Relaxed structures from a DFT study of these cases:
- a Si dangling bond (backed by two N and one O) with added O near the interface of Si4O5N2 on Si(001)
- a Si dangling bond (backed by two N and one O) near the interface of Si4O5N2 on Si(001)

They can include metastable forms and reference structures, such as a clean host or a free molecule. Learned potentials proposed many of the starting structures, and made any amorphous part.

A periodic cell (H5N22O55Si154, charge -1), relaxed in r2SCAN:
236
Lattice="11.5491 0 0 0 11.5491 0 -0.5436 -0.5228 28.8671" pbc="T T T"
O 10.844 7.274 0.089
O 3.288 11.346 0.349
O 0.374 11.359 0.295
Si 10.273 11.413 0.47
Si 9.269 3.844 0.564
O 5.108 6.025 0.598
Si 4.934 11.261 0.628
Si 2.179 3.56 0.661
Si 4.543 7.541 0.652
Si 5.181 3.272 0.819
Si 9.405 7.456 0.921
Si 2.242 7.596 1.019
Si 1.821 11.36 1.121
Si 9.543 1.787 1.799
O 5.502 8.064 1.867
Si 9.534 9.569 1.931
Si 5.447 5.231 2.03
Si 1.776 5.532 2.027
Si 5.474 1.458 2.147
Si 1.817 1.832 2.241
Si 9.351 5.543 2.196
Si 5.511 9.664 2.287
Si 1.801 9.431 2.382
Si 7.574 1.722 3.263
Si 11.329 1.861 3.409
Si 7.374 5.606 3.405
Si 11.373 5.571 3.411
Si 7.605 9.651 3.374
Si 3.633 5.564 3.509
Si 11.313 9.458 3.501
Si 3.681 1.728 3.635
Si 3.67 9.579 3.745
Si 7.488 3.655 4.729
Si 7.488 7.612 4.695
Si 7.574 -0.07 4.812
Si 11.357 3.713 4.849
Si 11.342 7.505 4.805
Si 11.346 11.45 4.779
Si 3.685 3.691 4.918
Si 3.687 7.521 4.872
Si 3.628 11.456 5.061
Si 9.396 7.538 6.132
Si 9.466 -0.103 6.194
Si 1.728 3.69 6.233
Si 5.636 3.677 6.212
Si 9.403 3.707 6.164
Si 1.723 7.541 6.183
Si 5.633 7.564 6.179
Si 5.652 11.431 6.221
Si 1.651 -0.108 6.257
Si 5.647 5.635 7.546
Si 9.414 5.638 7.539
Si 1.703 9.48 7.539
Si 9.441 9.482 7.512
Si 1.714 1.79 7.617
Si 5.626 1.773 7.593
Si 9.45 1.799 7.574
Si 1.739 5.636 7.576
Si 5.616 9.487 7.552
Si 3.679 1.761 8.92
Si 7.534 1.768 8.949
Si 3.699 5.643 8.91
Si 7.531 5.64 8.948
Si 11.351 5.642 8.926
Si 3.648 9.503 8.872
Si 7.537 9.497 8.913
Si 11.354 9.491 8.911
Si 11.359 1.789 8.97
Si -0.172 -0.156 10.322
Si 3.668 -0.16 10.286
Si 7.529 -0.153 10.326
Si -0.174 3.713 10.302
Si 3.696 3.69 10.257
Si 7.526 3.695 10.278
Si -0.17 7.593 10.28
Si 3.668 7.603 10.255
Si 7.536 7.59 10.284
Si 1.785 3.679 11.63
Si 5.607 3.701 11.636
Si 9.437 3.666 11.628
Si 9.466 7.612 11.637
Si 5.59 7.669 11.616
Si 1.776 -0.163 11.692
Si 5.574 -0.154 11.673
Si 9.458 -0.149 11.695
Si 1.758 7.568 11.659
Si 9.479 5.63 12.868
Si 5.552 5.71 12.864
Si 1.768 1.777 13.047
Si 5.581 1.772 13.021
Si 1.778 5.599 12.972
Si 9.453 1.777 13.057
Si 1.825 9.467 13.088
Si 5.631 9.527 13.125
Si 9.455 9.495 13.088
Si 7.517 5.8 14.085
Si -0.195 5.445 14.25
Si 3.716 5.693 14.332
Si -0.158 1.734 14.423
Si 7.497 1.74 14.392
Si 3.689 1.832 14.434
Si -0.135 9.425 14.398
Si 3.734 9.46 14.548
Si 7.57 9.618 14.543
Si 7.343 3.872 15.311
Si -0.094 7.367 15.527
Si 7.536 7.556 15.667
Si -0.144 -0.209 15.776
Si 3.756 -0.081 15.808
Si -0.242 3.622 15.839
Si 3.64 3.821 15.758
Si 3.776 7.478 15.921
Si 7.655 -0.007 16.06
Si 9.091 3.863 16.766
Si 5.647 4.453 16.84
Si 9.53 7.075 16.786
Si 1.708 6.882 16.943
Si 1.771 0.168 17.026
H 1.751 1.667 17.047
Si 1.728 4.371 17.074
Si 5.81 6.803 17.08
Si 5.607 -0.035 17.294
N 9.322 5.425 17.434
Si 9.748 -0.015 17.452
O 8.33 2.753 17.783
O 5.357 10.088 18.127
O 1.385 7.836 18.244
N 5.693 1.324 18.438
O 6.063 3.928 18.37
N 9.863 7.629 18.4
O 9.65 10.228 18.398
O 10.289 1.139 18.517
O 2.018 3.685 18.543
Si 6.936 2.582 18.626
O 6.266 6.924 18.659
Si 9.759 6.017 18.967
Si 1.879 -0.073 19.366
Si 9.471 8.953 19.379
O -0.362 5.427 19.461
O 3.454 8.654 19.526
Si 4.46 9.932 19.501
N 3.594 -0.109 19.578
Si 1.853 8.356 19.7
Si 4.579 1.3 19.802
N 1.088 1.466 19.946
N 7.87 8.747 19.883
Si 10.913 1.3 20.029
Si 1.965 3.018 20.03
Si 7.227 7.133 19.971
O 7.442 2.308 20.124
N 1.244 9.974 20.076
N 8.561 5.974 20.155
N 3.52 2.5 20.573
O 1.412 7.078 20.688
O 10.433 8.998 20.739
O 5.46 9.782 20.735
O 7.617 -0.3 20.793
Si 0.491 5.677 20.83
O 10.648 -0.038 20.884
O 10.197 2.464 20.895
O 1.381 4.276 20.965
Si 7.061 9.735 21.024
Si 7.088 1.163 21.247
Si -0.062 10.167 21.187
O 6.404 7.127 21.32
N 5.405 1.149 21.355
Si 9.076 5.606 21.751
N 10.814 5.83 22.044
H 2.95 0.478 22.08
Si 3.909 1.588 22.08
O 8.681 4.102 22.181
Si 9.301 2.63 22.263
O 8.039 1.62 22.469
O 7.3 9.208 22.535
O 0.551 10.346 22.686
O 8.257 6.548 22.756
Si 6.983 7.62 22.936
O 5.421 7.392 23.401
O 3.935 2.036 23.647
O 10.214 2.416 23.564
H 1.641 5.38 23.71
Si 10.966 6.161 23.739
O 10.753 7.767 24.001
Si 0.997 10.86 24.187
H 6.996 4.326 24.308
O 2.498 -0.08 24.382
N 0.882 5.515 24.367
O 3.099 8.051 24.424
O 9.719 5.503 24.544
O 0.036 0.515 24.649
Si 4.601 7.499 24.745
N 7.644 7.7 24.758
Si 3.549 1.044 24.922
Si 10.477 1.638 24.95
N 7.068 4.92 25.123
Si 8.316 6.13 25.166
N 0.826 9.474 25.168
Si 10.843 8.741 25.295
O 4.879 0.292 25.443
O 4.526 6.01 25.438
O 9.725 9.893 25.4
O 9.18 0.905 25.587
Si 2.124 8.496 25.651
N 5.281 8.655 25.814
Si 6.989 8.803 25.884
O 10.99 2.735 26.003
Si 1.327 5.568 26.029
N 7.22 10.548 25.972
O 2.98 1.966 26.125
Si 5.711 5.128 26.145
Si 8.844 10.993 26.209
O 1.804 7.077 26.38
O 2.447 4.483 26.47
Si 5.916 -0.087 26.647
O 10.841 7.878 26.657
O 2.897 9.404 26.735
N 5.075 3.647 26.787
N 8.791 6.173 26.84
Si 3.381 3.283 27.02
N -0.051 5.236 26.997
Si 4.418 9.125 27.188
O 6.494 1.285 27.305
Si -0.427 3.601 27.346
Si 10.369 6.484 27.346
O 6.242 6.005 27.417
O 7.396 8.389 27.433
Si 7.574 6.819 27.847
O 9.19 10.99 27.81
Si 6.059 2.738 27.914
N 5.078 10.56 27.895
O 0.684 2.837 28.23
O 9.847 3.583 28.309
O 4.375 7.916 28.251
O 7.393 3.443 28.496
H 1.122 7.323 28.56
N 3.169 2.965 28.739

A periodic cell (H5N22O55Si154, net moment 1 μB), relaxed in r2SCAN:
236
Lattice="11.5491 0 0 0 11.5491 0 -0.5436 -0.5228 28.8671" pbc="T T T"
O 10.851 7.271 0.09
O 0.38 11.355 0.313
O 3.297 11.346 0.371
Si 10.277 11.412 0.468
Si 9.274 3.845 0.557
O 5.118 6.021 0.605
Si 4.945 11.266 0.626
Si 2.184 3.556 0.657
Si 4.557 7.539 0.651
Si 5.184 3.266 0.81
Si 9.411 7.452 0.914
Si 2.254 7.592 1.018
Si 1.826 11.358 1.13
Si 9.549 1.788 1.804
O 5.514 8.066 1.869
Si 9.536 9.563 1.934
Si 5.457 5.226 2.033
Si 1.786 5.53 2.037
Si 5.486 1.462 2.157
Si 9.362 5.543 2.197
Si 1.821 1.835 2.255
Si 5.522 9.66 2.299
Si 1.806 9.419 2.394
Si 7.586 1.719 3.269
Si 11.333 1.86 3.413
Si 7.386 5.599 3.406
Si 11.381 5.566 3.412
Si 7.614 9.649 3.384
Si 3.642 5.553 3.511
Si 11.314 9.46 3.502
Si 3.691 1.723 3.637
Si 3.674 9.574 3.751
Si 7.497 3.653 4.737
Si 7.497 7.607 4.699
Si 7.585 -0.072 4.821
Si 11.353 7.502 4.808
Si 11.353 11.446 4.788
Si 3.693 3.686 4.928
Si 11.365 3.713 4.857
Si 3.698 7.511 4.879
Si 3.64 11.448 5.07
Si 9.405 7.537 6.133
Si 9.473 -0.104 6.203
Si 1.736 3.686 6.238
Si 5.646 3.673 6.217
Si 9.412 3.704 6.169
Si 1.732 7.539 6.185
Si 5.644 7.56 6.182
Si 5.664 11.429 6.228
Si 1.658 -0.11 6.261
Si 9.426 5.636 7.541
Si 1.717 9.476 7.543
Si 9.452 9.479 7.515
Si 1.724 1.786 7.622
Si 5.634 1.771 7.6
Si 9.46 1.798 7.58
Si 1.748 5.632 7.579
Si 5.653 5.631 7.55
Si 5.627 9.483 7.556
Si 3.688 1.758 8.926
Si 3.708 5.641 8.913
Si 7.54 5.639 8.948
Si 11.36 5.641 8.928
Si 3.661 9.499 8.876
Si 7.547 9.493 8.916
Si 11.363 9.489 8.912
Si 7.544 1.765 8.953
Si 11.368 1.786 8.974
Si -0.159 -0.159 10.323
Si 3.679 -0.163 10.29
Si 7.539 -0.156 10.326
Si -0.162 3.711 10.302
Si 3.704 3.688 10.259
Si 7.535 3.694 10.278
Si -0.157 7.589 10.281
Si 3.678 7.599 10.258
Si 7.545 7.586 10.284
Si 1.794 3.678 11.633
Si 5.616 3.7 11.636
Si 9.447 3.664 11.627
Si 9.476 7.611 11.636
Si 5.601 7.666 11.619
Si 1.785 -0.167 11.695
Si 5.585 -0.157 11.676
Si 9.469 -0.152 11.694
Si 1.769 7.567 11.661
Si 9.49 5.628 12.865
Si 5.559 5.707 12.864
Si 1.779 1.774 13.047
Si 5.591 1.771 13.02
Si 1.789 5.598 12.972
Si 9.465 1.774 13.054
Si 1.836 9.464 13.09
Si 5.642 9.524 13.126
Si 9.466 9.492 13.086
Si 7.527 5.798 14.086
Si -0.185 5.443 14.252
Si 3.725 5.692 14.336
Si -0.149 1.731 14.424
Si 7.509 1.737 14.393
Si 3.699 1.829 14.436
Si -0.126 9.423 14.4
Si 7.581 9.616 14.544
Si 3.744 9.459 14.551
Si 7.352 3.87 15.308
Si -0.083 7.364 15.527
Si 7.546 7.554 15.665
Si -0.132 -0.212 15.776
Si 3.766 -0.082 15.809
Si -0.23 3.62 15.837
Si 3.65 3.818 15.758
Si 3.786 7.478 15.923
Si 7.666 -0.009 16.06
Si 9.1 3.859 16.77
Si 5.658 4.452 16.842
Si 9.54 7.07 16.789
Si 1.718 6.881 16.948
Si 1.781 0.166 17.03
H 1.758 1.664 17.043
Si 1.739 4.368 17.079
Si 5.82 6.803 17.083
Si 5.616 -0.036 17.299
N 9.332 5.42 17.434
Si 9.761 -0.017 17.456
O 8.338 2.748 17.78
O 5.366 10.085 18.125
O 1.392 7.836 18.244
N 5.703 1.322 18.437
O 6.076 3.927 18.367
N 9.871 7.625 18.399
O 9.661 10.223 18.394
O 10.3 1.138 18.516
O 2.028 3.68 18.543
Si 6.946 2.578 18.629
O 6.276 6.922 18.659
Si 9.768 6.014 18.971
Si 1.89 -0.075 19.372
Si 9.481 8.95 19.38
O -0.352 5.425 19.46
O 3.464 8.651 19.522
Si 4.469 9.928 19.502
N 3.604 -0.112 19.576
Si 1.862 8.354 19.703
Si 4.589 1.298 19.805
N 1.098 1.463 19.947
N 7.879 8.746 19.882
Si 10.923 1.298 20.032
Si 1.975 3.016 20.034
Si 7.236 7.133 19.973
O 7.452 2.306 20.125
N 1.254 9.972 20.078
N 8.569 5.973 20.158
N 3.53 2.498 20.574
O 1.42 7.076 20.687
O 10.443 8.994 20.737
O 5.47 9.78 20.734
O 7.627 -0.301 20.791
Si 0.5 5.674 20.831
O 10.656 -0.042 20.883
O 10.206 2.462 20.895
O 1.39 4.273 20.964
Si 7.071 9.735 21.024
Si 7.099 1.16 21.249
Si -0.053 10.164 21.189
O 6.412 7.127 21.321
N 5.415 1.146 21.356
Si 9.082 5.603 21.755
N 10.821 5.828 22.045
H 2.958 0.479 22.082
Si 3.92 1.586 22.082
O 8.688 4.098 22.181
Si 9.31 2.627 22.263
O 8.049 1.616 22.471
O 7.311 9.206 22.535
O 0.559 10.341 22.687
O 8.26 6.539 22.764
Si 6.99 7.619 22.935
O 5.428 7.394 23.402
O 3.946 2.034 23.649
O 10.225 2.416 23.564
H 1.652 5.382 23.714
Si 10.975 6.159 23.739
O 10.761 7.765 24.002
Si 1.005 10.857 24.187
H 7 4.326 24.308
O 2.507 -0.085 24.384
N 0.892 5.515 24.369
O 3.105 8.054 24.43
O 9.73 5.502 24.548
O 0.046 0.513 24.649
Si 4.607 7.501 24.744
N 7.652 7.7 24.761
Si 3.556 1.04 24.92
Si 10.488 1.637 24.947
N 7.075 4.918 25.123
Si 8.324 6.129 25.161
N 0.833 9.474 25.172
Si 10.851 8.739 25.295
O 4.531 6.013 25.44
O 9.732 9.892 25.4
O 4.886 0.292 25.45
O 9.191 0.907 25.591
Si 2.129 8.496 25.656
N 5.289 8.657 25.817
Si 6.997 8.803 25.885
O 11.006 2.733 26.001
Si 1.334 5.569 26.03
N 7.229 10.548 25.977
O 2.985 1.962 26.126
Si 5.717 5.13 26.142
Si 8.854 10.995 26.206
O 1.812 7.077 26.387
O 2.451 4.483 26.478
Si 5.927 -0.086 26.646
O 10.846 7.878 26.66
O 2.902 9.403 26.745
N 5.08 3.648 26.787
N 8.795 6.17 26.84
Si 3.387 3.281 27.012
N -0.044 5.235 27.001
Si 4.426 9.126 27.187
O 6.507 1.285 27.309
Si -0.424 3.601 27.34
Si 10.374 6.483 27.343
O 6.244 6.002 27.421
O 7.401 8.389 27.437
Si 7.578 6.817 27.841
O 9.202 10.991 27.811
Si 6.065 2.737 27.906
N 5.085 10.562 27.899
O 0.678 2.836 28.241
O 9.844 3.575 28.297
O 4.387 7.922 28.259
O 7.388 3.447 28.51
H 1.125 7.328 28.566
N 3.172 2.959 28.739

A periodic cell (H5N22O55Si154, charge -1), relaxed in HSE06:
236
Lattice="11.5491 0 0 0 11.5491 0 -0.5436 -0.5228 28.8671" pbc="T T T"
O 10.857 7.26 0.082
O 0.378 11.355 0.324
O 3.293 11.335 0.369
Si 10.281 11.407 0.495
Si 9.282 3.828 0.567
O 5.123 6.029 0.621
Si 4.936 11.254 0.636
Si 2.188 3.566 0.674
Si 4.556 7.542 0.678
Si 5.174 3.277 0.825
Si 9.423 7.448 0.913
Si 2.257 7.59 1.051
Si 1.828 11.356 1.141
Si 9.558 1.782 1.819
O 5.511 8.066 1.891
Si 9.549 9.557 1.943
Si 5.455 5.23 2.047
Si 5.478 1.459 2.149
Si 1.795 5.527 2.054
Si 9.367 5.537 2.194
Si 1.833 1.832 2.252
Si 5.521 9.665 2.302
Si 1.81 9.43 2.405
Si 7.582 1.718 3.269
Si 11.345 1.859 3.422
Si 7.391 5.599 3.411
Si 11.384 5.566 3.423
Si 7.618 9.646 3.383
Si 3.648 5.563 3.53
Si 11.322 9.453 3.517
Si 3.695 1.725 3.646
Si 3.683 9.579 3.761
Si 7.5 3.649 4.736
Si 7.501 7.607 4.701
Si 7.587 -0.072 4.818
Si 11.353 7.499 4.817
Si 11.357 11.447 4.789
Si 3.699 3.687 4.931
Si 11.369 3.71 4.861
Si 3.699 7.521 4.887
Si 3.641 -0.092 5.075
Si 9.406 7.535 6.14
Si 9.477 -0.104 6.201
Si 1.741 3.688 6.242
Si 5.651 3.674 6.222
Si 9.413 3.703 6.171
Si 1.734 7.538 6.193
Si 5.648 7.561 6.187
Si 5.667 11.428 6.228
Si 1.661 -0.11 6.265
Si 9.425 5.634 7.545
Si 1.714 9.478 7.544
Si 9.452 9.48 7.516
Si 1.724 1.787 7.623
Si 5.639 1.769 7.6
Si 9.461 1.796 7.58
Si 1.75 5.633 7.583
Si 5.659 5.632 7.553
Si 5.629 9.485 7.558
Si 3.691 1.758 8.923
Si 3.711 5.641 8.914
Si 11.362 5.64 8.931
Si 3.66 9.501 8.874
Si 7.55 9.495 8.917
Si 11.365 9.49 8.914
Si 7.547 1.765 8.955
Si 11.37 1.787 8.975
Si 7.542 5.638 8.953
Si -0.161 -0.158 10.326
Si 3.679 -0.163 10.289
Si 7.54 -0.156 10.33
Si -0.163 3.712 10.305
Si 3.707 3.687 10.258
Si 7.538 3.693 10.28
Si -0.159 7.592 10.281
Si 3.678 7.602 10.257
Si 7.547 7.589 10.287
Si 1.797 3.678 11.63
Si 5.618 3.697 11.633
Si 9.448 3.665 11.628
Si 9.477 7.614 11.637
Si 5.601 7.669 11.615
Si 1.786 -0.165 11.694
Si 5.585 -0.157 11.674
Si 9.47 -0.15 11.697
Si 1.768 7.568 11.658
Si 9.491 5.631 12.864
Si 5.562 5.706 12.855
Si 1.778 1.777 13.046
Si 5.591 1.77 13.018
Si 1.789 5.599 12.969
Si 9.464 1.777 13.056
Si 1.834 9.465 13.088
Si 5.641 9.525 13.125
Si 9.465 9.494 13.089
Si 7.525 5.8 14.073
Si -0.183 5.447 14.246
Si 3.73 5.69 14.324
Si -0.149 1.736 14.421
Si 7.507 1.74 14.388
Si 3.7 1.831 14.43
Si -0.126 9.425 14.398
Si 3.744 9.456 14.545
Si 7.578 9.618 14.542
Si 7.355 3.875 15.302
Si -0.084 7.365 15.527
Si 3.652 3.821 15.748
Si 7.547 7.549 15.655
Si -0.137 -0.206 15.772
Si 3.762 -0.082 15.801
Si -0.234 3.627 15.832
Si 3.794 7.47 15.911
Si 7.66 -0.004 16.056
Si 9.098 3.867 16.762
Si 5.658 4.455 16.828
Si 9.535 7.067 16.78
Si 1.727 6.874 16.93
Si 1.779 0.184 17.015
H 1.759 1.683 17.016
Si 1.739 4.37 17.061
Si 5.827 6.8 17.076
Si 5.607 -0.029 17.292
Si 9.751 -0.013 17.448
N 9.331 5.424 17.438
O 8.329 2.75 17.764
O 5.361 10.099 18.127
O 1.419 7.824 18.234
N 5.692 1.33 18.427
O 6.068 3.923 18.353
N 9.853 7.633 18.39
O 9.64 10.227 18.384
O 10.292 1.132 18.518
O 2.022 3.689 18.532
Si 6.939 2.58 18.612
O 6.291 6.93 18.65
Si 9.759 6.027 18.969
Si 1.888 -0.064 19.354
Si 9.475 8.959 19.372
O -0.362 5.445 19.465
O 3.469 8.663 19.527
Si 4.467 9.944 19.501
N 3.6 -0.1 19.569
Si 1.87 8.357 19.689
Si 4.582 1.31 19.793
N 1.095 1.472 19.932
N 7.879 8.756 19.892
Si 10.923 1.295 20.026
Si 1.968 3.026 20.019
Si 7.237 7.144 19.973
O 7.448 2.3 20.106
N 1.259 9.976 20.055
N 8.569 5.989 20.163
N 3.52 2.504 20.565
O 1.422 7.086 20.68
O 10.451 9.002 20.717
O 5.467 9.794 20.733
O 7.618 -0.297 20.813
Si 0.498 5.689 20.826
O 10.672 -0.045 20.877
O 10.207 2.443 20.907
O 1.384 4.286 20.949
Si 7.064 9.738 21.032
Si 7.089 1.17 21.239
Si -0.04 10.162 21.173
N 5.407 1.163 21.339
O 6.411 7.139 21.319
Si 9.086 5.615 21.756
N 10.824 5.848 22.044
H 2.956 0.48 22.07
Si 3.913 1.591 22.07
O 8.71 4.104 22.169
Si 9.306 2.626 22.267
O 8.027 1.639 22.462
O 7.299 9.206 22.54
O 0.575 10.332 22.671
O 8.248 6.535 22.766
Si 6.983 7.62 22.938
O 5.422 7.393 23.399
O 3.949 2.027 23.639
O 10.197 2.402 23.581
H 1.644 5.395 23.708
Si 10.972 6.168 23.741
O 10.756 7.769 24.012
Si 1.007 10.85 24.174
H 7.006 4.319 24.319
O 2.498 -0.07 24.374
N 0.885 5.517 24.364
O 3.11 8.037 24.433
O 9.723 5.508 24.536
O 0.03 0.493 24.625
Si 4.614 7.493 24.751
N 7.638 7.701 24.755
Si 3.561 1.041 24.915
Si 10.483 1.618 24.956
N 7.08 4.918 25.127
Si 8.321 6.134 25.154
N 0.841 9.466 25.161
Si 10.858 8.736 25.308
O 4.88 0.276 25.442
O 4.55 6.007 25.443
O 9.732 9.875 25.44
O 9.197 0.886 25.611
Si 2.132 8.481 25.655
N 5.284 8.649 25.826
Si 6.99 8.8 25.89
O 11.018 2.702 26.012
Si 1.329 5.556 26.025
N 7.225 10.543 25.99
O 3.006 1.967 26.12
Si 5.729 5.125 26.153
Si 8.85 10.981 26.238
O 1.81 7.062 26.38
O 2.451 4.473 26.459
Si 5.911 -0.096 26.652
O 10.872 7.863 26.661
O 2.901 9.382 26.744
N 5.086 3.65 26.797
N 8.803 6.183 26.827
Si 3.391 3.284 27.019
N -0.05 5.217 26.988
Si 4.421 9.114 27.201
O 6.475 1.279 27.311
Si -0.426 3.585 27.346
Si 10.381 6.474 27.34
O 6.263 5.993 27.427
O 7.401 8.382 27.433
Si 7.592 6.816 27.841
O 9.19 10.983 27.839
Si 6.056 2.73 27.925
N 5.074 10.552 27.902
O 0.674 2.846 28.262
O 9.833 3.56 28.285
O 4.382 7.919 28.277
O 7.389 3.411 28.53
H 1.14 7.304 28.59
N 3.17 2.973 28.738
